Relaxed surfaces of ScVO4 (I41/amd)

Miller indices refer to the conventional cell with roughly a = 6.8 Å, c = 6.1 Å. A slab's termination, or an adsorbate's site, needn't be the most stable one. Unless it was free, the lattice is the bulk crystal's, which may come from another functional.

A (100) slab (32 O, 8 Sc and 8 V atoms), relaxed in r2SCAN:
48
Lattice="6.1164 0 0 0 6.781 0 0 0 27.6874" pbc="T T F"
O 0.46 1.695 7.518
O 5.657 5.086 7.518
O 4.23 0.4 8.633
O 4.23 2.99 8.633
O 1.886 3.791 8.633
O 1.886 6.381 8.633
V 5.377 1.695 8.667
V 0.739 5.086 8.667
Sc 2.234 1.695 8.846
Sc 3.882 5.086 8.846
O 0.297 1.695 10.056
O 5.819 5.086 10.056
O 2.702 1.695 10.863
O 3.414 5.086 10.863
O 4.905 0.386 12.148
Sc 0.744 1.695 12.116
O 4.905 3.004 12.148
O 1.211 3.777 12.148
Sc 5.372 5.086 12.116
O 1.211 6.395 12.148
V 3.82 1.695 12.161
V 2.296 5.086 12.161
O 2.755 1.695 13.479
O 3.362 5.086 13.479
O 0.303 1.695 14.209
O 5.813 5.086 14.209
O 4.269 0.386 15.54
V 5.355 1.695 15.526
O 4.269 3.004 15.54
O 1.847 3.777 15.54
V 0.762 5.086 15.526
O 1.847 6.395 15.54
Sc 2.314 1.695 15.571
Sc 3.802 5.086 15.571
O 0.356 1.695 16.825
O 5.76 5.086 16.825
O 2.761 1.695 17.631
O 3.355 5.086 17.631
Sc 0.824 1.695 18.841
Sc 5.292 5.086 18.841
V 3.797 1.695 19.02
V 2.319 5.086 19.02
O 4.944 0.4 19.055
O 4.944 2.99 19.055
O 1.172 3.791 19.055
O 1.172 6.381 19.055
O 2.599 1.695 20.17
O 3.518 5.086 20.17

A (110) slab (24 O, 6 Sc and 6 V atoms), relaxed in r2SCAN:
36
Lattice="5.6871 0 0 -2.3982 5.1568 0 0 0 28.737" pbc="T T F"
O -0.111 3.296 7.353
O 2.351 4.948 7.473
V 1.134 4.017 8.256
Sc -0.342 1.517 8.458
O 1.471 2.493 9.119
O 0.564 5.127 9.379
O 4.141 2.485 9.791
O 0.388 0.257 9.95
Sc 2.251 1.375 10.738
V -1.754 3.918 10.743
O 2.557 3.465 11.635
O -0.471 4.268 11.768
O 3.752 0.89 12.187
O 0.8 1.777 12.255
V -0.589 1.305 13.139
Sc 1.092 3.866 13.154
O 2.891 5.017 14.034
O -0.812 2.677 14.106
O 0.071 5.052 14.59
O 2.054 2.712 14.662
Sc 3.853 3.863 15.542
V 2.245 1.268 15.557
O 0.856 0.796 16.441
O 3.591 1.682 16.509
O -0.27 3.461 16.928
O 2.388 4.265 17.061
Sc 5.092 1.198 17.958
V 1.012 3.812 17.953
O 1.268 2.315 18.745
O 3.202 0.087 18.905
O 4.382 2.602 19.316
O 0.186 0.079 19.577
Sc 1.998 1.055 20.237
V 3.811 3.712 20.44
O 2.595 2.781 21.223
O -0.631 4.433 21.342

A (101) slab (24 O, 6 Sc and 6 V atoms), relaxed in r2SCAN with the first 12 atoms held:
36
Lattice="5.6871 0 0 -1.6445 5.4442 0 0 0 27.3899" pbc="T T F"
Sc 3.066 4.058 11.992
O 0.502 0.11 12.319
O 2.061 2.21 12.319
O -0.782 2.692 12.578
V 1.867 0.725 13.127
O 1.588 5.155 13.06
V 4.711 2.837 14.263
O 3.345 3.85 14.33
O 1.673 0.869 14.812
O 4.517 1.352 15.071
O 0.389 3.452 15.071
Sc 1.867 4.948 15.398
O 2.868 2.486 7.656
O -1.173 4.702 7.656
Sc 1.453 1.033 7.876
O 1.522 5.204 8.153
O -0.112 2.194 8.353
V 4.189 3.224 8.421
V 1.419 5.281 9.798
O 1.657 0.881 9.885
O 4.044 3.332 10.151
O 4.453 0.451 10.562
O 1.233 3.773 10.562
Sc 0.149 2.001 10.865
Sc 0.742 1.561 16.525
O 2.125 3.111 16.828
O 3.701 5.233 16.828
O 2.534 0.23 17.239
O -0.766 2.68 17.505
V 3.515 3.725 17.592
V 2.389 0.338 18.969
O 1.003 1.367 19.037
O 3.411 3.802 19.237
Sc -0.562 2.529 19.514
O 3.71 1.076 19.734
O 0.42 4.304 19.734

A (100) slab (128 O, 32 Sc and 32 V atoms), relaxed in r2SCAN:
192
Lattice="13.562 0 0 -6.781 12.2327 0 0 0 27.6874" pbc="T T F"
O 5.519 0.353 7.49
O 12.3 0.353 7.49
O 1.203 5.78 7.516
O 7.984 5.78 7.516
O -2.121 6.469 7.49
O 4.66 6.469 7.49
O -4.585 11.896 7.516
O 2.196 11.896 7.516
O 0.809 2.046 8.549
O 7.59 2.046 8.549
O 3.274 4.363 8.539
O 10.055 4.363 8.539
O -4.191 8.162 8.549
O 2.59 8.162 8.549
O 0.125 10.479 8.539
O 6.906 10.479 8.539
O -0.803 4.053 8.556
O 5.978 4.053 8.556
V -2.102 5.254 8.619
V 4.679 5.254 8.619
O -2.579 10.169 8.556
O 4.202 10.169 8.556
V -1.281 11.371 8.619
V 5.5 11.371 8.619
V 2.111 0.852 8.667
V 8.892 0.852 8.667
O 3.503 1.764 8.674
O 10.284 1.764 8.674
V 1.288 6.968 8.667
V 8.069 6.968 8.667
O -0.105 7.88 8.674
O 6.676 7.88 8.674
Sc 5.504 1.99 8.872
Sc 12.285 1.99 8.872
Sc 1.292 4.111 8.869
Sc 8.073 4.111 8.869
Sc -2.106 8.106 8.872
Sc 4.675 8.106 8.872
Sc -4.674 10.227 8.869
Sc 2.107 10.227 8.869
O 5.46 0.166 10.032
O 12.241 0.166 10.032
O -2.061 6.282 10.032
O 4.72 6.282 10.032
O 1.373 5.91 10.057
O 8.154 5.91 10.057
O -4.756 12.026 10.057
O 2.025 12.026 10.057
O 5.246 2.619 10.877
O 12.027 2.619 10.877
O 1.613 3.454 10.86
O 8.394 3.454 10.86
O -1.847 8.735 10.877
O 4.934 8.735 10.877
O -4.996 9.57 10.86
O 1.785 9.57 10.86
Sc 5.185 0.702 12.086
Sc 11.966 0.702 12.086
O 0.506 1.116 12.119
O 7.287 1.116 12.119
O 3.127 1.334 12.141
O 9.908 1.334 12.141
V 1.746 2.306 12.137
V 8.527 2.306 12.137
V -1.669 3.777 12.145
V 5.112 3.777 12.145
O 3.732 4.772 12.127
O 10.513 4.772 12.127
O -0.443 4.971 12.12
O 6.338 4.971 12.12
Sc 1.666 5.355 12.106
Sc 8.447 5.355 12.106
Sc -1.786 6.818 12.086
Sc 4.995 6.818 12.086
O -3.888 7.232 12.119
O 2.893 7.232 12.119
O 0.271 7.45 12.141
O 7.052 7.45 12.141
V 1.653 8.423 12.137
V 8.434 8.423 12.137
V -1.714 9.893 12.145
V 5.067 9.893 12.145
O -0.333 10.888 12.127
O 6.448 10.888 12.127
O -2.939 11.088 12.12
O 3.842 11.088 12.12
Sc -5.049 11.471 12.106
Sc 1.732 11.471 12.106
O 5.213 2.762 13.491
O 11.994 2.762 13.491
O 1.677 3.352 13.469
O 8.458 3.352 13.469
O -1.815 8.878 13.491
O 4.966 8.878 13.491
O -5.059 9.468 13.469
O 1.722 9.468 13.469
O 5.213 0.277 14.167
O 11.994 0.277 14.167
O 1.722 5.803 14.189
O 8.503 5.803 14.189
O -1.815 6.393 14.167
O 4.966 6.393 14.167
O -5.104 11.919 14.189
O 1.677 11.919 14.189
V 1.746 0.732 15.521
V 8.527 0.732 15.521
O 3.127 1.705 15.518
O 9.908 1.705 15.518
O 0.506 1.923 15.539
O 7.287 1.923 15.539
O 3.842 4.184 15.538
O 10.623 4.184 15.538
O -0.333 4.383 15.531
O 6.448 4.383 15.531
V -1.714 5.378 15.513
V 5.067 5.378 15.513
V 1.653 6.849 15.521
V 8.434 6.849 15.521
O 0.271 7.822 15.518
O 7.052 7.822 15.518
O -3.888 8.039 15.539
O 2.893 8.039 15.539
O -0.443 10.3 15.538
O 6.338 10.3 15.538
O -3.049 10.499 15.531
O 3.732 10.499 15.531
V -1.669 11.494 15.513
V 5.112 11.494 15.513
Sc 5.185 2.337 15.572
Sc 11.966 2.337 15.572
Sc 1.732 3.8 15.552
Sc 8.513 3.8 15.552
Sc -1.786 8.453 15.572
Sc 4.995 8.453 15.572
Sc -5.115 9.916 15.552
Sc 1.666 9.916 15.552
O 5.246 0.42 16.781
O 12.027 0.42 16.781
O 1.785 5.701 16.798
O 8.566 5.701 16.798
O -1.847 6.536 16.781
O 4.934 6.536 16.781
O -5.168 11.817 16.798
O 1.613 11.817 16.798
O -1.321 2.873 17.627
O 5.46 2.873 17.627
O 2.025 3.245 17.601
O 8.806 3.245 17.601
O -2.061 8.989 17.627
O 4.72 8.989 17.627
O 1.373 9.361 17.601
O 8.154 9.361 17.601
Sc 5.504 1.049 18.786
Sc 12.285 1.049 18.786
Sc 2.107 5.044 18.789
Sc 8.888 5.044 18.789
Sc -2.106 7.165 18.786
Sc 4.675 7.165 18.786
Sc -5.489 11.161 18.789
Sc 1.292 11.161 18.789
O 3.503 1.275 18.985
O 10.284 1.275 18.985
V 2.111 2.187 18.991
V 8.892 2.187 18.991
V -1.281 3.901 19.039
V 5.5 3.901 19.039
O -0.105 7.391 18.985
O 6.676 7.391 18.985
V 1.288 8.304 18.991
V 8.069 8.304 18.991
V -2.102 10.017 19.039
V 4.679 10.017 19.039
O 0.809 0.993 19.109
O 7.59 0.993 19.109
O 0.125 4.792 19.119
O 6.906 4.792 19.119
O -2.579 5.102 19.102
O 4.202 5.102 19.102
O 2.59 7.109 19.109
O 9.371 7.109 19.109
O -3.507 10.908 19.119
O 3.274 10.908 19.119
O -0.803 11.218 19.102
O 5.978 11.218 19.102
O 2.196 3.375 20.142
O 8.977 3.375 20.142
O 1.203 9.492 20.142
O 7.984 9.492 20.142
O -1.262 2.686 20.168
O 5.519 2.686 20.168
O -2.121 8.802 20.168
O 4.66 8.802 20.168
